Relaxed structures from a DFT study of a free-standing 0.62 nm diameter [110] nanowire of CuAl2 (I4/mcm); 18 atoms per repeat

They can include metastable forms, forms that only their symmetry keeps from distorting, and reference structures, such as a clean host or a free molecule. Many lattices were held, and may come from another functional.

A wire (12 Al and 6 Cu atoms), relaxed in PBEsol:
18
Lattice="8.4783 0 0 0 15.9 0 0 -7.95 13.7698" pbc="T F F"
Al 0.789 2.824 4.809
Al 3.392 2.875 4.817
Al 5.11 5.107 4.82
Al 7.712 5.105 4.808
Al 6.368 2.723 6.244
Al 2.104 5.231 6.254
Cu 4.25 1.618 6.878
Cu 8.47 1.596 6.895
Cu 0.001 3.962 6.897
Cu 4.242 3.986 6.872
Cu 0.001 6.343 6.891
Cu 4.234 6.341 6.884
Al 2.116 2.707 7.506
Al 6.368 5.238 7.519
Al 5.058 2.881 8.948
Al 3.353 5.088 8.936
Al 7.658 2.825 8.968
Al 0.753 5.099 8.981

A wire (12 Al and 6 Cu atoms), relaxed in PBEsol:
18
Lattice="8.4783 0 0 0 15.9 0 0 -7.95 13.7698" pbc="T F F"
Al 0.82 2.856 4.812
Al 3.419 2.856 4.812
Al 5.059 5.094 4.813
Al 7.658 5.094 4.813
Al 6.359 2.714 6.261
Al 2.12 5.236 6.261
Cu 0 1.606 6.884
Cu 4.239 1.606 6.885
Cu 0 3.975 6.885
Cu 4.239 3.975 6.885
Cu 0 6.344 6.885
Cu 4.239 6.344 6.885
Al 2.12 2.714 7.509
Al 6.359 5.236 7.509
Al 5.059 2.856 8.957
Al 7.658 2.856 8.957
Al 0.82 5.094 8.957
Al 3.419 5.094 8.957

A wire (12 Al and 6 Cu atoms, spin-polarized), relaxed in r2SCAN:
18
Lattice="8.4783 0 0 0 15.9 0 0 -7.95 13.7698" pbc="T F F"
Al 0.845 2.926 4.78
Al 3.395 2.926 4.781
Al 5.083 5.024 4.781
Al 7.634 5.024 4.78
Al 6.359 2.744 6.261
Al 2.12 5.206 6.261
Cu 0 1.63 6.886
Cu 4.239 1.629 6.886
Cu 0 3.974 6.884
Cu 4.239 3.976 6.886
Cu 0 6.321 6.884
Cu 4.239 6.32 6.884
Al 2.119 2.744 7.509
Al 6.358 5.206 7.509
Al 5.084 2.926 8.99
Al 7.634 2.926 8.989
Al 0.844 5.024 8.989
Al 3.395 5.024 8.989
